Relaxed structures: Pm-3n V3Ge(110) on Pm-3m SrHg(110)

2 cells of V3Ge(110) on 3 of SrHg(110), with [1-10] along [1-11]; the film is strained by +2.2% and +2.2% in the plane and −1.9% along its normal. The learned potential PET-MAD placed the film on the substrate, for up to three pairs of terminations. DFT then relaxed up to 6 Å on each side of the interface, with the rest of the substrate held and the rest of the film rigid, and the same atoms of each slab alone.

The interface (16 Ge, 15 Hg, 15 Sr and 48 V atoms), relaxed in r2SCAN+rVV10:
94
Lattice="3.9486 5.5842 0 -7.8972 5.5842 0 0 0 38.4" pbc="T T F"
Sr -3.952 5.582 6.521
Sr -0.003 5.582 6.521
Sr 3.945 5.582 6.521
Hg -1.982 2.789 6.697
Hg 1.966 2.789 6.697
Hg -1.982 8.374 6.697
Hg -5.924 5.586 9.289
Hg -1.975 5.586 9.289
Hg 1.973 5.586 9.289
Sr 0 2.791 9.38
Sr -3.949 8.375 9.38
Sr 0 8.375 9.38
Sr 0 0 12.134
Hg -1.974 2.792 12.134
Hg 1.974 2.792 12.134
Sr -3.949 5.584 12.134
Sr 0 5.584 12.134
Hg -1.974 8.376 12.134
Hg -2.015 5.494 14.84
Hg 1.993 5.663 14.823
Sr -3.966 8.43 14.833
Sr 0.065 2.754 14.852
Hg -5.87 5.606 14.854
Sr -0.062 8.388 15.02
Hg -1.944 2.785 17.474
Sr 0.016 5.277 17.522
Sr 3.888 5.543 17.64
Sr -3.771 6.039 17.676
Hg -5.837 8.417 17.974
Hg -0.907 8.15 18.587
V 0.133 2.429 19.805
V -2.755 4.239 19.851
V 1.581 7.223 19.862
V -6.173 4.447 19.98
V -4.703 8.825 20.634
V 1.239 4.619 20.697
V -0.786 5.989 20.708
V -2.778 7.436 20.694
V -0.259 0.404 21.224
V -5.294 5.859 21.314
V -4.292 3.255 21.37
V -1.404 3.147 21.461
Ge 1.144 2.45 22.213
Ge -2.811 5.269 22.257
Ge 1.179 6.681 22.299
Ge -2.821 9.467 22.347
V -4.301 7.338 22.922
V -0.289 4.612 23.023
V 2.631 4.574 22.964
V -1.307 7.37 22.975
V -0.817 1.79 23.89
V -2.797 3.178 23.901
V -4.766 4.589 23.888
V -6.74 5.984 23.878
V 1.647 3.175 24.677
V -2.323 5.989 24.697
V 0.642 5.971 24.704
V -3.305 8.757 24.736
Ge -0.826 3.886 25.477
Ge 3.121 5.283 25.476
Ge -4.775 6.678 25.477
Ge -0.828 8.075 25.476
V -2.304 1.802 26.274
V 0.649 1.783 26.272
V -6.253 4.595 26.274
V -3.3 4.575 26.272
V 1.147 4.587 27.102
V -0.825 5.98 27.103
V -2.802 7.379 27.102
V -4.773 8.772 27.103
V -0.32 0.412 27.972
V -4.269 3.204 27.972
V -1.33 3.174 27.971
V -5.279 5.966 27.971
Ge 1.142 2.484 28.732
Ge -2.806 5.276 28.732
Ge 1.154 6.686 28.732
Ge -2.795 9.478 28.732
V 2.574 4.506 29.523
V -0.277 4.667 29.524
V -1.375 7.298 29.523
V -4.226 7.459 29.524
V -0.827 1.795 30.361
V -2.799 3.188 30.358
V -4.776 4.587 30.361
V -6.747 5.98 30.358
V 1.601 3.133 31.228
V -2.348 5.925 31.228
V 0.697 6.048 31.227
V -3.252 8.84 31.227
Ge -0.795 3.929 31.874
Ge 3.092 5.243 31.874
Ge -4.743 6.721 31.874
Ge -0.856 8.035 31.874

The strained slab of Pm-3n V3Ge(110) alone (16 Ge and 48 V atoms), relaxed in r2SCAN+rVV10:
64
Lattice="3.9486 5.5842 0 -7.8972 5.5842 0 0 0 25.6" pbc="T T F"
V 0.788 1.914 6.81
V -3.186 4.726 6.81
V 1.574 7.237 6.81
V -2.381 10.023 6.811
V 1.166 4.585 7.685
V -0.801 5.977 7.685
V -2.776 7.369 7.689
V -4.759 8.771 7.69
V -0.255 0.475 8.149
V -1.354 3.105 8.144
V -4.201 3.266 8.149
V -5.305 5.894 8.148
Ge 1.139 2.45 9.227
Ge -2.804 5.239 9.227
Ge 1.197 6.715 9.228
Ge -2.751 9.506 9.227
V -0.298 4.6 9.897
V 2.639 4.563 9.895
V -4.25 7.387 9.895
V -1.312 7.356 9.895
V -0.804 1.79 10.821
V -2.779 3.186 10.821
V -4.754 4.581 10.823
V -6.728 5.977 10.823
V 1.661 3.185 11.631
V -2.286 5.976 11.631
V 0.676 5.977 11.634
V -3.273 8.769 11.631
Ge -0.804 3.883 12.403
Ge 3.142 5.279 12.403
Ge -4.753 6.675 12.403
Ge -0.806 8.072 12.403
V -2.282 1.799 13.201
V 0.67 1.78 13.198
V -6.231 4.591 13.201
V -3.278 4.572 13.198
V 1.168 4.583 14.028
V -0.803 5.976 14.029
V -2.78 7.376 14.028
V -4.752 8.769 14.029
V -0.299 0.409 14.898
V -4.247 3.201 14.898
V -1.308 3.171 14.898
V -5.257 5.963 14.898
Ge 1.164 2.481 15.658
Ge -2.785 5.273 15.658
Ge 1.175 6.683 15.658
Ge -2.773 9.475 15.658
V 2.595 4.503 16.449
V -1.353 7.295 16.449
V -0.255 4.664 16.451
V -4.204 7.456 16.451
V -0.805 1.792 17.287
V -2.777 3.185 17.284
V -4.754 4.584 17.287
V -6.726 5.977 17.284
V 1.623 3.129 18.154
V -2.326 5.921 18.154
V 0.719 6.045 18.153
V -3.23 8.837 18.153
Ge -0.773 3.925 18.8
Ge 3.114 5.239 18.8
Ge -4.721 6.717 18.8
Ge -0.835 8.031 18.8

The interface (16 Ge, 15 Hg, 15 Sr and 48 V atoms), relaxed in r2SCAN+rVV10:
94
Lattice="3.9486 5.5842 0 -7.8972 5.5842 0 0 0 40.32" pbc="T T F"
Sr -3.952 5.582 7.169
Sr -0.003 5.582 7.169
Sr 3.945 5.582 7.169
Hg -1.982 2.789 7.345
Hg 1.966 2.789 7.345
Hg -1.982 8.374 7.345
Hg -5.924 5.586 9.937
Hg -1.975 5.586 9.937
Hg 1.973 5.586 9.937
Sr 0 2.791 10.029
Sr -3.949 8.375 10.029
Sr 0 8.375 10.029
Sr 0 0 12.782
Hg -1.974 2.792 12.782
Hg 1.974 2.792 12.782
Sr -3.949 5.584 12.782
Sr 0 5.584 12.782
Hg -1.974 8.376 12.782
Hg -5.842 5.571 15.382
Hg 1.879 5.672 15.43
Sr 0.015 2.87 15.531
Sr -4.008 8.374 15.503
Hg -1.974 5.554 15.559
Sr -0.054 8.352 15.634
Sr -7.815 5.566 17.877
Hg -1.913 2.517 18.226
Sr -3.935 5.845 18.271
Sr 0.101 5.33 18.814
Hg -5.502 8.693 18.954
Hg -2.509 8.374 19.836
Ge -2.526 4.05 20.372
Ge -6.57 6.639 20.351
V -0.997 2.019 20.973
V -4.925 4.832 21.101
V -0.156 7.615 21.09
V -4.461 10.366 21.05
V 1.389 3.199 21.903
V -2.566 6.12 21.879
V -4.542 7.444 21.881
V -0.594 4.653 22.031
V 1.902 6.108 22.489
V -1.963 8.918 22.593
V -3.078 3.227 22.667
V -7.012 5.947 22.697
Ge -0.596 2.505 23.497
Ge -4.524 5.375 23.54
Ge -0.563 6.774 23.521
Ge -4.519 9.535 23.5
V 0.9 4.645 24.239
V -3.035 7.453 24.233
V -2.055 4.677 24.257
V -6.013 7.471 24.253
V -0.574 0.467 25.133
V -2.546 1.851 25.147
V -4.527 3.26 25.135
V -6.506 4.642 25.131
V -0.069 3.25 25.953
V -4.017 6.042 25.953
V -1.067 6.028 25.954
V -5.016 8.82 25.954
Ge -2.542 3.942 26.75
Ge 1.405 5.338 26.749
Ge -6.49 6.734 26.75
Ge -2.543 8.13 26.749
V -1.067 1.838 27.545
V -5.015 4.63 27.545
V -0.071 7.442 27.547
V -4.019 10.234 27.547
V 1.403 3.241 28.356
V -0.569 4.637 28.356
V -2.545 6.033 28.356
V -4.518 7.429 28.356
V 1.917 6.061 29.243
V -2.032 8.853 29.243
V -3.024 3.26 29.273
V -6.973 6.052 29.273
Ge -0.562 2.555 29.972
Ge -4.51 5.347 29.972
Ge -0.581 6.717 29.959
Ge -4.529 9.509 29.959
V 0.853 4.56 30.826
V -3.095 7.352 30.826
V -1.998 4.713 30.986
V -5.947 7.505 30.986
V -0.59 0.438 31.559
V -2.547 1.82 31.558
V -4.539 3.23 31.559
V -6.496 4.612 31.558
V -0.068 3.266 32.393
V -4.017 6.058 32.393
V -0.935 6.221 32.453
V -4.883 9.013 32.453
Ge 1.402 5.333 33.179
Ge -2.547 8.126 33.179

The strained slab of Pm-3n V3Ge(110) alone (16 Ge and 48 V atoms), relaxed in r2SCAN+rVV10:
64
Lattice="3.9486 5.5842 0 -7.8972 5.5842 0 0 0 25.92" pbc="T T F"
Ge -2.518 4.066 6.51
Ge -6.466 6.858 6.51
V -0.903 2.163 7.254
V -4.851 4.955 7.254
V -0.058 7.557 7.332
V -4.006 10.349 7.332
V 1.373 3.309 8.145
V -0.572 4.685 8.144
V -2.575 6.101 8.145
V -4.521 7.477 8.144
V 1.937 6.168 8.737
V -2.011 8.96 8.737
V -3.102 3.23 8.855
V -7.051 6.022 8.855
Ge -0.601 2.581 9.739
Ge -4.549 5.373 9.739
Ge -0.58 6.797 9.737
Ge -4.528 9.589 9.737
V -2.062 4.703 10.467
V 0.897 4.697 10.451
V -6.011 7.495 10.467
V -3.052 7.489 10.451
V -0.595 0.5 11.355
V -2.563 1.892 11.355
V -4.543 3.293 11.355
V -6.512 4.684 11.355
V -0.093 3.296 12.165
V -4.041 6.088 12.165
V -1.091 6.073 12.167
V -5.04 8.865 12.167
Ge -2.565 3.987 12.962
Ge 1.381 5.383 12.962
Ge -6.514 6.779 12.962
Ge -2.567 8.175 12.962
V -1.091 1.884 13.757
V -5.039 4.676 13.757
V -0.095 7.487 13.76
V -4.043 10.279 13.76
V 1.38 3.286 14.569
V -0.593 4.682 14.569
V -2.569 6.078 14.569
V -4.542 7.474 14.569
V -3.048 3.305 15.485
V -6.997 6.097 15.485
V 1.893 6.106 15.456
V -2.056 8.898 15.456
Ge -0.586 2.6 16.185
Ge -4.534 5.392 16.185
Ge -0.605 6.763 16.171
Ge -4.553 9.555 16.171
V 0.829 4.605 17.039
V -3.119 7.397 17.039
V -2.022 4.758 17.199
V -5.971 7.55 17.199
V -0.614 0.483 17.771
V -2.571 1.865 17.771
V -4.563 3.275 17.771
V -6.52 4.658 17.771
V -0.092 3.311 18.606
V -4.041 6.103 18.606
V -0.959 6.266 18.666
V -4.907 9.058 18.666
Ge 1.378 5.379 19.392
Ge -2.571 8.171 19.392

The interface (16 Ge, 15 Hg, 15 Sr and 48 V atoms), relaxed in r2SCAN+rVV10:
94
Lattice="3.9486 5.5842 0 -7.8972 5.5842 0 0 0 40.32" pbc="T T F"
Sr -3.952 5.582 7.441
Sr -0.003 5.582 7.441
Sr 3.945 5.582 7.441
Hg -1.982 2.789 7.617
Hg 1.966 2.789 7.617
Hg -1.982 8.374 7.617
Hg -5.924 5.586 10.209
Hg -1.975 5.586 10.209
Hg 1.973 5.586 10.209
Sr 0 2.791 10.301
Sr -3.949 8.375 10.301
Sr 0 8.375 10.301
Sr 0 0 13.055
Hg -1.974 2.792 13.055
Hg 1.974 2.792 13.055
Sr -3.949 5.584 13.055
Sr 0 5.584 13.055
Hg -1.974 8.376 13.055
Hg -1.948 5.541 15.727
Hg -5.949 5.643 15.71
Sr 0.007 2.801 15.756
Hg 1.967 5.596 15.772
Sr -0.016 8.363 15.829
Sr -3.929 8.41 15.85
Hg 1.777 2.55 18.444
Hg -1.773 3.065 18.405
Sr -3.971 5.589 18.426
Sr 3.718 5.377 18.775
Sr 0.147 5.883 18.795
Hg -2.031 8.426 19.024
Ge -1.99 2.128 20.894
Ge 1.852 3.628 20.89
Ge -5.889 5.034 20.908
Ge -2.128 6.297 20.912
V 0.446 1.416 21.546
V -4.463 7.23 21.548
V -3.563 4.111 21.563
V -0.577 4.332 21.557
V 1.909 5.669 22.436
V -0.094 7.066 22.433
V -3.987 9.862 22.428
V -2.042 8.462 22.453
V 1.383 2.807 23.216
V -1.516 2.951 23.219
V -2.604 5.604 23.259
V -5.429 5.74 23.255
Ge -0.065 0.784 24.04
Ge -0.068 4.975 24.043
Ge -4.022 3.565 24.056
Ge -4.012 7.779 24.051
V 2.406 4.285 24.808
V -1.547 7.072 24.809
V 1.411 7.058 24.809
V -2.538 9.856 24.809
V -0.066 2.879 25.68
V -2.039 4.274 25.676
V -4.015 5.673 25.677
V -5.992 7.072 25.674
V 0.433 5.68 26.517
V 3.383 5.665 26.518
V -3.516 8.472 26.517
V -0.566 8.457 26.518
Ge -2.042 2.183 27.313
Ge 1.909 3.579 27.313
Ge -5.991 4.975 27.313
Ge -2.04 6.371 27.313
V 0.437 1.501 28.076
V -3.511 4.293 28.076
V -0.571 4.262 28.074
V -4.519 7.054 28.074
V 1.907 5.672 28.898
V -0.067 7.069 28.898
V -2.041 8.464 28.898
V -4.015 9.861 28.898
V -1.549 2.878 29.826
V 1.415 2.884 29.826
V -5.497 5.67 29.826
V -2.534 5.676 29.826
Ge -0.081 0.765 30.483
Ge -4.029 3.557 30.483
Ge -0.054 4.995 30.482
Ge -4.003 7.787 30.482
V 2.456 4.358 31.523
V 1.358 6.991 31.524
V -1.492 7.15 31.523
V -2.59 9.783 31.524
V -0.07 2.879 32.053
V -2.041 4.274 32.056
V -4.018 5.671 32.053
V -5.989 7.066 32.056
V 0.374 5.6 32.898
V 3.444 5.742 32.9
V -3.575 8.392 32.898
V -0.504 8.534 32.9

The strained slab of Pm-3n V3Ge(110) alone (16 Ge and 48 V atoms), relaxed in r2SCAN+rVV10:
64
Lattice="3.9486 5.5842 0 -7.8972 5.5842 0 0 0 25.6" pbc="T T F"
Ge -1.984 2.277 6.818
Ge 1.844 3.504 6.818
Ge -5.933 5.069 6.818
Ge -2.104 6.296 6.818
V 0.384 1.437 7.444
V -3.565 4.229 7.444
V -0.524 4.343 7.443
V -4.472 7.136 7.443
V 1.905 5.682 8.248
V -0.069 7.078 8.249
V -2.043 8.474 8.248
V -4.018 9.87 8.249
V 1.351 2.804 9.166
V -1.489 2.975 9.165
V -2.597 5.596 9.166
V -5.438 5.767 9.165
Ge -0.086 0.772 9.939
Ge -4.035 3.564 9.939
Ge -0.052 5.007 9.938
Ge -4.001 7.799 9.938
V 2.407 4.298 10.71
V -1.541 7.09 10.71
V 1.403 7.066 10.711
V -2.546 9.858 10.711
V -0.069 2.889 11.582
V -2.043 4.286 11.582
V -4.018 5.682 11.582
V -5.992 7.078 11.582
V 0.431 5.689 12.413
V 3.381 5.674 12.414
V -3.518 8.481 12.413
V -0.568 8.466 12.414
Ge -2.044 2.192 13.209
Ge 1.906 3.588 13.21
Ge -5.993 4.984 13.209
Ge -2.042 6.38 13.21
V 0.435 1.51 13.972
V -3.514 4.302 13.972
V -0.573 4.271 13.97
V -4.521 7.063 13.97
V 1.905 5.681 14.794
V -0.069 7.078 14.794
V -2.043 8.473 14.794
V -4.018 9.87 14.794
V -1.551 2.886 15.722
V 1.413 2.893 15.722
V -5.5 5.679 15.722
V -2.536 5.685 15.722
Ge -0.083 0.773 16.379
Ge -4.031 3.566 16.379
Ge -0.056 5.004 16.378
Ge -4.005 7.796 16.378
V 2.454 4.367 17.419
V 1.356 7 17.42
V -1.495 7.159 17.419
V -2.593 9.792 17.42
V -0.072 2.888 17.948
V -4.02 5.68 17.948
V -2.043 4.283 17.952
V -5.991 7.075 17.952
V 0.371 5.609 18.794
V 3.442 5.751 18.796
V -3.577 8.401 18.794
V -0.506 8.543 18.796
